Relaxed structures from a DFT study of interstitial He at the coherent twin boundary on (111) in ZnSe (F-43m)

They can include metastable forms and reference structures, such as a clean host or a free molecule. Learned potentials proposed many of the starting structures, and made any amorphous part.

A guest at one site (HeSe120Zn120), relaxed in r2SCAN:
241
Lattice="12.0207 -6.9402 0 0 13.8803 0 0 0 32.7394" pbc="T T T"
He 4.007 2.314 0.806
Se 10.015 -3.468 2.443
Se 0.003 0.002 2.441
Se 4.007 -0.009 2.449
Se 8.012 0.002 2.441
Se 12.019 0.002 2.443
Se 1.995 3.476 2.449
Se 6.02 3.476 2.449
Se 10.02 3.472 2.443
Se 4.007 6.938 2.441
Se 8.017 6.942 2.443
Se 2.004 10.408 2.443
Se 6.011 10.408 2.443
Zn 8.014 -4.626 3.261
Zn 2.006 -1.159 3.262
Zn 6.009 -1.159 3.262
Zn 10.014 -1.154 3.259
Zn -0.001 2.317 3.262
Zn 4.008 2.314 3.315
Zn 8.016 2.317 3.262
Zn 2.001 5.784 3.262
Zn 6.014 5.784 3.262
Zn 10.022 5.786 3.259
Zn 0.001 9.254 3.261
Zn 4.007 9.25 3.259
Se 8.014 -4.626 5.715
Se 12.019 -4.627 5.716
Se 2.002 -1.157 5.716
Se 6.013 -1.157 5.716
Se 10.019 -1.156 5.713
Se 4.008 2.314 5.747
Se 8.017 2.313 5.716
Se 2.004 5.787 5.716
Se 6.011 5.787 5.716
Se 10.017 5.784 5.713
Se 0.001 9.254 5.715
Se 4.008 9.255 5.713
Zn 10.017 -5.784 6.539
Zn 4.008 -2.312 6.538
Zn 8.016 -2.313 6.539
Zn 1.995 1.152 6.545
Zn 6.02 1.152 6.545
Zn 10.019 1.156 6.539
Zn 0.001 4.628 6.538
Zn 4.008 4.638 6.546
Zn 8.014 4.627 6.538
Zn 12.019 4.627 6.539
Zn 2.005 8.1 6.539
Zn 6.011 8.1 6.539
Se 10.017 -5.783 8.998
Se 4.008 -2.312 8.998
Se 8.015 -2.313 8.998
Se 2.002 1.156 9.003
Se 6.013 1.156 9.003
Se 10.019 1.157 8.998
Se 0.001 4.627 8.998
Se 4.008 4.63 9.003
Se 8.014 4.627 8.998
Se 2.004 8.098 8.998
Se 6.011 8.098 8.998
Se 0 11.567 8.998
Zn 8.014 -4.626 9.817
Zn 12.019 -4.626 9.818
Zn 2.003 -1.158 9.818
Zn 6.011 -1.158 9.818
Zn 10.018 -1.156 9.817
Zn 4.007 2.314 9.817
Zn 8.016 2.315 9.818
Zn 2.003 5.786 9.818
Zn 6.012 5.786 9.818
Zn 10.017 5.784 9.817
Zn 0.001 9.254 9.817
Zn 4.007 9.255 9.817
Se 8.014 -4.626 12.27
Se 2.004 -1.157 12.271
Se 6.011 -1.157 12.271
Se 10.018 -1.156 12.27
Se 0 2.314 12.271
Se 4.008 2.314 12.27
Se 8.015 2.314 12.271
Se 2.004 5.785 12.271
Se 6.011 5.785 12.271
Se 10.018 5.784 12.27
Se 0.001 9.254 12.27
Se 4.008 9.254 12.27
Zn 6.011 -3.47 13.087
Zn 10.017 -3.469 13.087
Zn 0 0.001 13.087
Zn 4.007 0 13.087
Zn 8.014 0.001 13.087
Zn 2.004 3.471 13.087
Zn 6.011 3.471 13.087
Zn 10.018 3.471 13.087
Zn 0 6.941 13.087
Zn 4.007 6.941 13.087
Zn 8.015 6.941 13.087
Zn 2.004 10.41 13.087
Se 6.011 -3.47 15.54
Se 10.018 -3.469 15.54
Se 0.001 0.001 15.54
Se 4.007 0.001 15.54
Se 8.014 0.001 15.54
Se 2.004 3.471 15.54
Se 6.011 3.471 15.54
Se 10.018 3.471 15.54
Se 0 6.941 15.54
Se 4.007 6.941 15.54
Se 8.015 6.941 15.54
Se 2.004 10.411 15.54
Zn 10.018 -5.783 16.357
Zn 4.007 -2.313 16.357
Zn 8.014 -2.313 16.357
Zn 2.004 1.157 16.357
Zn 6.011 1.157 16.357
Zn 10.018 1.157 16.357
Zn 0 4.627 16.357
Zn 4.007 4.627 16.357
Zn 8.014 4.627 16.357
Zn 2.004 8.097 16.357
Zn 6.011 8.097 16.357
Zn 0.001 11.568 16.357
Se 10.018 -5.783 18.811
Se 4.007 -2.313 18.81
Se 8.014 -2.313 18.811
Se 2.004 1.157 18.811
Se 6.011 1.157 18.811
Se 10.018 1.157 18.811
Se 0 4.627 18.81
Se 4.007 4.627 18.811
Se 8.014 4.627 18.81
Se 2.004 8.097 18.811
Se 6.011 8.097 18.811
Se 0.001 11.568 18.811
Zn 8.014 -4.626 19.627
Zn 2.004 -1.156 19.627
Zn 6.011 -1.156 19.627
Zn 10.018 -1.156 19.627
Zn 0 2.314 19.627
Zn 4.007 2.314 19.627
Zn 8.014 2.314 19.627
Zn 2.004 5.784 19.627
Zn 6.011 5.784 19.627
Zn 10.018 5.784 19.627
Zn 0 9.254 19.627
Zn 4.007 9.254 19.627
Se 8.014 -4.626 22.08
Se 2.004 -1.157 22.08
Se 6.01 -1.156 22.08
Se 10.017 -1.156 22.08
Se 0 2.314 22.08
Se 4.007 2.314 22.08
Se 8.014 2.314 22.08
Se 2.003 5.784 22.08
Se 6.011 5.784 22.08
Se 10.018 5.784 22.08
Se 0 9.254 22.08
Se 4.007 9.254 22.08
Zn 6.011 -3.47 22.903
Zn 10.017 -3.47 22.903
Zn 0.001 0.001 22.902
Zn 4.007 0.001 22.903
Zn 8.014 0.001 22.902
Zn 2.004 3.47 22.903
Zn 6.01 3.47 22.903
Zn 10.018 3.471 22.903
Zn 0 6.941 22.903
Zn 4.007 6.94 22.902
Zn 8.014 6.941 22.903
Zn 2.004 10.41 22.903
Se 6.011 -3.471 25.362
Se 10.017 -3.469 25.362
Se 0.002 0.001 25.36
Se 4.007 0.001 25.362
Se 8.013 0.001 25.36
Se 2.004 3.47 25.362
Se 6.01 3.47 25.362
Se 10.018 3.471 25.362
Se -0.001 6.941 25.362
Se 4.007 6.939 25.36
Se 8.015 6.941 25.362
Se 2.004 10.41 25.362
Zn 8.014 -4.626 26.181
Zn 2.004 -1.157 26.18
Zn 6.01 -1.157 26.18
Zn 10.016 -1.155 26.179
Zn 0 2.315 26.18
Zn 4.007 2.314 26.185
Zn 8.015 2.315 26.18
Zn 2.003 5.784 26.18
Zn 6.012 5.784 26.18
Zn 10.02 5.785 26.179
Zn 0 9.254 26.181
Zn 4.007 9.252 26.179
Se 8.014 -4.626 28.635
Se 2.004 -1.157 28.632
Se 6.01 -1.157 28.632
Se 10.013 -1.153 28.632
Se 0 2.315 28.632
Se 4.007 2.314 28.637
Se 8.015 2.315 28.632
Se 2.003 5.784 28.632
Se 6.012 5.784 28.632
Se 10.023 5.787 28.632
Se 4.007 9.248 28.632
Se 0 9.254 28.635
Zn 12.017 -2.31 29.44
Zn 8.019 4.63 29.44
Zn 4.007 11.563 29.44
Zn 10.018 -5.781 29.453
Zn 8.012 -2.314 29.453
Zn 2.001 1.156 29.452
Zn 6.013 1.156 29.452
Zn 10.017 1.159 29.453
Zn 4.007 4.63 29.452
Zn 2.002 8.096 29.453
Zn 6.012 8.096 29.453
Zn 0.003 11.567 29.453
Se 10.019 -5.78 31.907
Se 8.011 -2.313 31.907
Se 11.995 -2.298 31.896
Se 1.996 1.153 31.9
Se 6.018 1.153 31.9
Se 10.016 1.16 31.907
Se 4.007 4.636 31.9
Se 8.041 4.643 31.896
Se 2.002 8.094 31.907
Se 6.013 8.095 31.907
Se 4.007 11.537 31.896
Se 0.004 11.567 31.907
Zn 10.007 -3.471 32.73
Zn 4.007 -0.051 32.708
Zn 0.001 0.001 32.725
Zn 8.014 0.001 32.725
Zn 12.018 0.011 32.73
Zn 1.959 3.497 32.708
Zn 6.056 3.497 32.708
Zn 10.028 3.469 32.73
Zn 4.007 6.94 32.725
Zn 8.018 6.951 32.73
Zn 1.997 10.403 32.73
Zn 6.018 10.403 32.73
